Relaxed point defects in SiCdCu2S4 (I-42m)

Each is one defect in a periodic cell, named by the atoms that it adds and removes. Nearby atoms may have rearranged, and its site needn't be the most stable one. Unless it was free, the lattice is the bulk crystal's, which may come from another functional.

One S vacancy (Cd6Cu12S23Si6, charge +2), loosely relaxed in r2SCAN+rVV10:
47
Lattice="2.7199 -8.1596 -5.0947 2.7199 8.1596 -5.0947 8.1596 -2.7199 5.0947" pbc="T T T"
Cu 5.404 -2.767 -7.651
Cu 5.181 3.142 -7.361
Cu 8.562 -0.275 -7.303
S 3.932 1.525 -6.48
S 3.847 -3.952 -6.422
S 6.955 -1.552 -6.44
Cd 5.746 -5.142 -5.385
Si 2.719 -2.688 -5.093
Si 8.187 -2.682 -5.073
Cd 5.45 0.009 -5.105
Cd 10.836 0.05 -5.083
Si 8.122 2.718 -5.096
Cd 5.436 5.313 -5.052
S 12.409 -3.948 -3.834
S 3.948 -1.546 -3.787
S 9.35 -1.467 -3.764
S 6.935 1.557 -3.77
S 7.027 -3.852 -3.711
S 3.885 3.852 -3.737
Cu 10.897 -2.7 -2.66
Cu 2.769 0.034 -2.693
Cu 8.178 -5.387 -2.497
Cu 5.488 -2.661 -2.547
Cu 8.157 0.069 -2.542
Cu 5.403 2.694 -2.457
Cu 10.844 2.917 -2.372
Cu 8.31 5.371 -2.348
S 6.611 -6.578 -1.357
S 4.305 -4.227 -1.389
S 9.765 -4.227 -1.379
S 9.774 -9.564 -1.298
S 1.374 -1.115 -1.298
S 6.646 -1.138 -1.328
S 4.201 1.102 -1.296
S 9.698 1.215 -1.31
S 6.632 4.22 -1.269
Si 10.36 4.877 -0.613
Cd 8.149 -2.756 -0.101
Si 5.418 -0.068 0.043
Si 10.886 -0.03 -0.035
Cd 8.043 2.569 0.098
S 9.672 -1.227 1.239
S 9.586 -6.521 1.309
S 6.632 -4.236 1.283
S 4.282 -1.347 1.339
S 6.52 1.127 1.421
Cu 8.219 0.006 2.414

One S vacancy (Cd6Cu12S23Si6), loosely relaxed in r2SCAN+rVV10:
47
Lattice="2.7199 -8.1596 -5.0947 2.7199 8.1596 -5.0947 8.1596 -2.7199 5.0947" pbc="T T T"
Cu 5.415 -2.718 -7.636
Cu 8.536 -0.197 -7.357
Cu 5.258 3.074 -7.399
S 3.998 -3.974 -6.352
S 6.992 -1.528 -6.431
S 3.929 1.553 -6.434
Si 2.931 -7.961 -5.127
Si 8.106 -2.792 -5.077
Si 2.753 -2.734 -5.148
Cd 10.84 -0.098 -5.146
Cd 5.44 -0.018 -5.097
Si 2.727 2.734 -5.091
Si 8.148 2.72 -5.087
Cd 4.818 -6.061 -4.849
S 6.832 -4.04 -3.935
S 12.604 -3.744 -3.766
S 9.303 -1.57 -3.755
S 3.907 -1.541 -3.787
S 6.933 1.555 -3.776
S 3.917 3.924 -3.77
Cu 8.163 -5.364 -2.656
Cu 5.529 -2.71 -2.651
Cu 10.927 -2.713 -2.618
Cu 8.161 0.03 -2.561
Cu 8.133 5.433 -2.555
Cu 2.756 0.001 -2.531
Cu 5.392 2.733 -2.467
S 9.733 -4.262 -1.394
S 4.314 -4.215 -1.36
S 1.179 -1.193 -1.393
S 6.622 -1.167 -1.357
S 6.67 -6.564 -1.34
S 9.684 1.209 -1.309
S 6.651 4.234 -1.293
S 4.172 1.251 -1.24
Cd 2.678 -2.721 -0.064
Cd 8.182 -2.719 -0.062
Si 5.447 0.043 -0.032
Cd 8.275 2.831 0.096
S 9.645 -6.643 1.226
S 4.254 -1.216 1.249
S 6.63 -4.229 1.293
S 9.707 -1.2 1.303
S 6.662 1.208 1.296
Cu 8.145 -5.456 2.499
Cu 8.197 0.027 2.543
S 6.981 -1.537 3.703

One S vacancy (Cd6Cu12S23Si6, charge -2), loosely relaxed in r2SCAN+rVV10:
47
Lattice="2.7199 -8.1596 -5.0947 2.7199 8.1596 -5.0947 8.1596 -2.7199 5.0947" pbc="T T T"
Cu 5.379 -2.704 -7.574
S 7.011 -1.416 -6.53
S 3.96 1.536 -6.514
S 4.033 -4.008 -6.261
Si 2.803 -2.77 -5.054
Si 8.163 -2.633 -5.137
Cd 5.45 0.028 -5.135
Si 2.774 2.707 -5.14
Si 13.396 -2.517 -4.877
Cd 5.333 -5.858 -4.453
S 12.247 -4.055 -3.801
S 6.986 -3.827 -3.845
S 9.381 -1.472 -3.803
S 6.961 1.563 -3.767
S 3.898 3.955 -3.813
S 3.927 -1.467 -3.749
Cu 3.105 -6.42 -3.301
Cu 5.323 -7.805 -2.71
Cu 8.114 -5.379 -2.554
Cu 5.383 2.749 -2.566
Cu 10.842 -2.758 -2.534
Cu 5.443 -2.735 -2.546
Cu 2.685 0.01 -2.452
Cu 8.124 0.001 -2.55
S 9.726 1.161 -1.371
S 6.589 4.3 -1.371
S 4.256 -4.269 -1.304
S 9.709 -4.309 -1.266
S 6.622 -1.186 -1.293
S 4.239 1.259 -1.295
S 6.683 -6.612 -1.221
S 1.092 -1.042 -1.179
Cd 2.688 -2.68 -0.114
Cd 8.081 2.652 -0.105
Si 5.467 -5.388 0.029
Cd 8.185 -2.725 0.03
Si 5.404 0.035 -0.012
Cd 8.301 -8.1 0.056
S 9.718 -1.16 1.307
S 4.137 -1.102 1.281
S 6.604 1.203 1.342
S 9.891 -6.695 1.446
S 6.658 -4.236 1.394
Cu 5.344 -2.657 2.444
Cu 8.279 -5.422 2.604
Cu 8.186 0.053 2.604
S 6.863 -1.517 3.662

One S vacancy (Cd6Cu12S23Si6, charge -1, atomic moments summing to 0.6 μB), loosely relaxed in r2SCAN+rVV10:
47
Lattice="2.7199 -8.1596 -5.0947 2.7199 8.1596 -5.0947 8.1596 -2.7199 5.0947" pbc="T T T"
Cu 5.386 -2.756 -7.6
S 7.007 -1.5 -6.483
S 3.963 1.559 -6.47
S 4.035 -4.04 -6.28
Si 2.801 -2.755 -5.16
Si 8.141 -2.739 -5.102
Cd 5.466 -0.014 -5.123
Si 2.747 2.73 -5.119
Cd 4.667 -6.243 -4.249
S 6.893 -3.973 -3.952
S 12.51 -3.864 -3.808
S 3.915 -1.51 -3.796
S 9.348 -1.511 -3.793
S 6.934 1.579 -3.775
S 3.92 3.919 -3.787
Cu 8.164 -5.343 -2.656
Cu 5.54 -2.691 -2.674
Cu 10.928 -2.713 -2.621
Cu 8.152 0.033 -2.57
Cu 2.756 0.018 -2.518
Cu 5.636 -8.141 -2.433
Cu 2.736 -5.234 -2.43
Cu 5.349 2.706 -2.44
S 9.752 -4.268 -1.381
S 1.166 -1.228 -1.433
S 6.707 -6.557 -1.293
S 4.332 -4.159 -1.315
S 6.616 -1.15 -1.349
S 9.704 1.2 -1.338
S 6.644 4.257 -1.337
S 4.111 1.281 -1.178
Cd 8.206 -8.224 -0.064
Cd 8.194 -2.71 -0.074
Si 0.126 0.104 -0.052
Si 5.448 -5.418 0.012
Cd 2.668 -2.695 -0.05
Si 5.404 0.061 -0.046
Cd 8.193 2.764 0.043
S 9.721 -6.659 1.255
S 6.65 -4.217 1.299
S 4.219 -1.174 1.272
S 9.717 -1.188 1.28
S 6.639 1.191 1.31
Cu 8.16 -5.486 2.45
Cu 5.4 -2.709 2.491
Cu 8.214 0.052 2.552
S 6.971 -1.553 3.658

One S vacancy (Cd6Cu12S23Si6, charge +1, atomic moments summing to 0.7 μB), loosely relaxed in r2SCAN+rVV10:
47
Lattice="2.7199 -8.1596 -5.0947 2.7199 8.1596 -5.0947 8.1596 -2.7199 5.0947" pbc="T T T"
Cu 5.405 -2.769 -7.623
Cu 5.161 3.137 -7.371
Cu 8.563 -0.289 -7.312
S 3.852 -3.961 -6.413
S 6.968 -1.561 -6.419
S 3.924 1.535 -6.45
Cd 5.773 -5.134 -5.412
Si 2.722 -2.699 -5.088
Si 8.198 -2.685 -5.056
Cd 5.447 0.003 -5.115
Si 8.135 2.716 -5.113
Cd 5.396 5.344 -5.109
S 3.941 -1.539 -3.785
S 9.36 -1.468 -3.751
S 6.944 1.55 -3.791
S 7.02 -3.852 -3.704
S 12.479 -3.867 -3.723
S 3.891 3.868 -3.734
Cu 2.744 0.021 -2.655
Cu 10.892 -2.687 -2.614
Cu 8.191 -5.393 -2.504
Cu 5.476 -2.659 -2.541
Cu 8.161 0.071 -2.544
Cu 5.434 2.715 -2.485
Cu 10.862 2.863 -2.402
Cu 8.254 5.412 -2.395
S 6.62 -6.592 -1.368
S 4.291 -4.242 -1.398
S 9.753 -4.226 -1.352
S 9.786 -9.59 -1.297
S 1.346 -1.102 -1.275
S 6.652 -1.139 -1.329
S 4.235 1.119 -1.327
S 9.691 1.202 -1.288
S 6.628 4.228 -1.254
Si 10.19 4.708 -0.706
Cd 8.148 -2.748 -0.067
Cd 8.145 -8.167 -0.041
Si 5.432 -0.043 0.03
Si 10.88 -0.019 -0.013
Cd 8.14 2.672 0.174
S 9.579 -6.545 1.279
S 6.619 -4.243 1.272
S 4.267 -1.321 1.291
S 9.681 -1.223 1.263
S 6.555 1.157 1.386
Cu 8.202 -0.008 2.432

One S vacancy (Cd6Cu12S23Si6, charge +2), loosely relaxed in HSE06:
47
Lattice="2.7199 -8.1596 -5.0947 2.7199 8.1596 -5.0947 8.1596 -2.7199 5.0947" pbc="T T T"
Cu 5.413 -2.809 -7.636
Cu 8.476 -0.206 -7.318
Cu 5.23 3.088 -7.324
S 3.862 -3.974 -6.383
S 6.943 -1.561 -6.421
S 3.926 1.514 -6.438
Cd 5.715 -5.168 -5.289
Si 2.729 -2.7 -5.094
Si 8.192 -2.686 -5.092
Cd 5.456 0.007 -5.092
Cd 10.842 0.047 -5.08
Si 8.147 2.721 -5.075
Cd 5.445 5.312 -5.029
S 12.409 -3.962 -3.82
S 3.93 -1.537 -3.799
S 9.356 -1.485 -3.791
S 6.956 1.545 -3.783
S 3.886 3.839 -3.766
S 7.028 -3.819 -3.725
Cu 2.766 0.045 -2.668
Cu 10.894 -2.692 -2.627
Cu 8.181 -5.375 -2.528
Cu 5.462 -2.636 -2.539
Cu 8.172 0.05 -2.54
Cu 5.429 2.679 -2.499
Cu 8.173 5.442 -2.509
S 9.728 -9.641 -1.311
S 6.635 -6.562 -1.327
S 4.325 -4.218 -1.334
S 9.764 -4.243 -1.349
S 1.316 -1.166 -1.299
S 6.638 -1.132 -1.302
S 4.199 1.143 -1.272
S 9.715 1.215 -1.306
S 6.633 4.238 -1.281
Si 10.482 4.986 -0.448
Cd 8.14 -2.765 -0.092
Si 5.424 -0.03 0.028
Si 10.875 -0.029 -0.033
Cd 8.048 2.584 0.008
S 9.67 -1.231 1.225
S 9.651 -6.589 1.283
S 6.63 -4.234 1.299
S 4.221 -1.246 1.292
S 6.55 1.149 1.384
Cu 8.21 -0.003 2.423
Cu 8.167 -5.355 2.596

One S vacancy (Cd6Cu12S23Si6, charge +1, atomic moments summing to 0.6 μB), relaxed in HSE06:
47
Lattice="2.7199 -8.1596 -5.0947 2.7199 8.1596 -5.0947 8.1596 -2.7199 5.0947" pbc="T T T"
Cu 5.416 -2.796 -7.64
Cu 5.192 3.103 -7.37
Cu 8.517 -0.255 -7.348
S 3.859 -3.966 -6.384
S 6.962 -1.567 -6.414
S 3.916 1.528 -6.434
Cd 5.734 -5.17 -5.344
Si 2.717 -2.705 -5.09
Si 8.199 -2.684 -5.078
Cd 5.45 0.004 -5.123
Si 8.138 2.713 -5.105
Cd 5.414 5.345 -5.085
S 3.932 -1.535 -3.812
S 9.346 -1.472 -3.772
S 6.947 1.543 -3.801
S 3.903 3.849 -3.76
S 12.478 -3.885 -3.738
S 7.019 -3.832 -3.735
Cu 2.743 0.026 -2.655
Cu 10.888 -2.691 -2.631
Cu 8.178 -5.385 -2.52
Cu 5.458 -2.65 -2.54
Cu 8.168 0.073 -2.531
Cu 5.448 2.708 -2.485
Cu 8.249 5.43 -2.423
S 4.298 -4.239 -1.361
S 9.773 -9.598 -1.268
S 6.625 -6.587 -1.344
S 9.751 -4.235 -1.341
S 6.642 -1.14 -1.309
S 4.229 1.133 -1.293
S 9.701 1.222 -1.27
S 1.346 -1.11 -1.247
S 6.649 4.238 -1.244
Si 10.211 4.723 -0.691
Cd 8.146 -2.751 -0.072
Cd 8.137 -8.154 -0.022
Si 5.435 -0.034 0.029
Si 10.88 -0.016 -0.021
Cd 8.142 2.678 0.169
S 9.682 -1.223 1.237
S 9.601 -6.556 1.273
S 6.622 -4.243 1.253
S 4.266 -1.291 1.273
S 6.561 1.158 1.371
Cu 8.204 -0.015 2.435
Cu 8.15 -5.293 2.676

One S vacancy (Cd6Cu12S23Si6), relaxed in HSE06:
47
Lattice="2.7199 -8.1596 -5.0947 2.7199 8.1596 -5.0947 8.1596 -2.7199 5.0947" pbc="T T T"
Cu 5.416 -2.742 -7.635
Cu 8.505 -0.191 -7.359
Cu 5.263 3.05 -7.393
S 6.985 -1.546 -6.411
S 3.918 1.541 -6.413
S 3.981 -3.981 -6.325
Si 2.929 -7.965 -5.123
Si 8.108 -2.797 -5.078
Si 2.745 -2.74 -5.142
Cd 10.849 -0.092 -5.139
Cd 5.44 -0.023 -5.099
Si 2.727 2.737 -5.1
Si 8.148 2.718 -5.095
Cd 4.829 -6.057 -4.894
S 6.842 -4.038 -3.942
S 12.611 -3.751 -3.78
S 9.296 -1.569 -3.781
S 3.892 -1.538 -3.806
S 6.943 1.548 -3.797
S 3.925 3.915 -3.797
Cu 5.522 -2.701 -2.659
Cu 8.171 -5.353 -2.638
Cu 10.924 -2.712 -2.633
Cu 8.167 0.029 -2.555
Cu 2.75 0.021 -2.548
Cu 5.398 2.719 -2.472
Cu 8.143 5.43 -2.544
S 9.744 -4.254 -1.363
S 1.189 -1.18 -1.371
S 6.675 -6.567 -1.318
S 4.316 -4.212 -1.344
S 6.613 -1.165 -1.334
S 9.691 1.213 -1.293
S 6.649 4.234 -1.279
S 4.175 1.239 -1.216
Cd 2.689 -2.706 -0.058
Cd 8.177 -2.718 -0.065
Si 5.446 0.041 -0.024
Cd 8.276 2.835 0.084
S 9.655 -6.647 1.219
S 4.259 -1.209 1.247
S 6.63 -4.238 1.269
S 9.697 -1.184 1.271
S 6.654 1.22 1.276
Cu 8.152 -5.449 2.511
Cu 8.179 0.04 2.533
S 6.989 -1.535 3.731

One S vacancy (Cd6Cu12S23Si6, charge -1, atomic moments summing to 0.5 μB), relaxed in HSE06:
47
Lattice="2.7199 -8.1596 -5.0947 2.7199 8.1596 -5.0947 8.1596 -2.7199 5.0947" pbc="T T T"
Cu 5.397 -2.763 -7.595
S 7.011 -1.498 -6.461
S 3.956 1.552 -6.453
S 4.023 -4.04 -6.258
Si 2.791 -2.758 -5.154
Si 8.139 -2.735 -5.099
Cd 5.466 -0.016 -5.124
Si 2.749 2.728 -5.128
Cd 4.689 -6.218 -4.349
S 6.898 -3.961 -3.96
S 12.52 -3.864 -3.83
S 3.909 -1.514 -3.818
S 9.351 -1.519 -3.816
S 6.945 1.569 -3.789
S 3.921 3.914 -3.81
Cu 5.526 -2.697 -2.672
Cu 8.161 -5.326 -2.647
Cu 10.932 -2.718 -2.635
Cu 8.157 0.014 -2.572
Cu 2.761 0.037 -2.531
Cu 5.614 -8.121 -2.426
Cu 2.743 -5.259 -2.423
Cu 5.357 2.699 -2.445
S 9.757 -4.263 -1.353
S 1.178 -1.219 -1.415
S 6.71 -6.548 -1.27
S 4.329 -4.168 -1.288
S 6.602 -1.154 -1.325
S 9.699 1.191 -1.321
S 6.637 4.255 -1.313
S 4.117 1.278 -1.155
Cd 8.206 -8.221 -0.057
Cd 8.187 -2.711 -0.08
Si 0.129 0.101 -0.061
Si 5.449 -5.42 0.015
Cd 2.677 -2.681 -0.043
Si 5.405 0.061 -0.037
Cd 8.197 2.767 0.038
S 9.727 -6.661 1.247
S 6.652 -4.225 1.286
S 4.219 -1.159 1.266
S 9.712 -1.181 1.25
S 6.632 1.201 1.295
Cu 8.164 -5.49 2.472
Cu 5.391 -2.715 2.501
Cu 8.204 0.056 2.553
S 6.966 -1.561 3.68

One S vacancy (Cd6Cu12S23Si6, charge -2), relaxed in HSE06:
47
Lattice="2.7199 -8.1596 -5.0947 2.7199 8.1596 -5.0947 8.1596 -2.7199 5.0947" pbc="T T T"
Cu 5.382 -2.714 -7.576
S 7.011 -1.411 -6.514
S 3.964 1.539 -6.501
S 4.018 -4.002 -6.232
Si 2.773 2.703 -5.153
Si 8.163 -2.628 -5.147
Cd 5.448 0.026 -5.129
Si 2.791 -2.768 -5.044
Si 13.403 -2.538 -4.878
Cd 5.351 -5.827 -4.463
S 6.99 -3.802 -3.854
S 12.247 -4.062 -3.823
S 3.915 -1.467 -3.762
S 9.39 -1.487 -3.829
S 6.969 1.559 -3.776
S 3.891 3.938 -3.833
Cu 3.117 -6.404 -3.309
Cu 5.33 -7.791 -2.712
Cu 8.124 -5.364 -2.566
Cu 8.14 -0.016 -2.559
Cu 5.387 2.741 -2.568
Cu 10.852 -2.77 -2.535
Cu 5.425 -2.732 -2.534
Cu 2.673 0.025 -2.453
S 9.732 1.162 -1.364
S 6.589 4.301 -1.359
S 4.24 -4.286 -1.289
S 6.625 -1.191 -1.27
S 4.244 1.249 -1.273
S 6.697 -6.596 -1.202
S 9.707 -4.308 -1.236
S 1.087 -1.036 -1.164
Cd 2.682 -2.68 -0.106
Cd 8.074 2.644 -0.101
Si 5.461 -5.391 0.026
Cd 8.18 -2.729 0.039
Si 5.401 0.024 -0.014
Cd 8.309 -8.101 0.062
S 4.139 -1.101 1.267
S 9.717 -1.15 1.279
S 6.595 1.191 1.318
S 9.887 -6.688 1.442
S 6.646 -4.239 1.371
Cu 5.347 -2.657 2.45
Cu 8.278 -5.408 2.596
Cu 8.183 0.06 2.605
S 6.874 -1.528 3.691
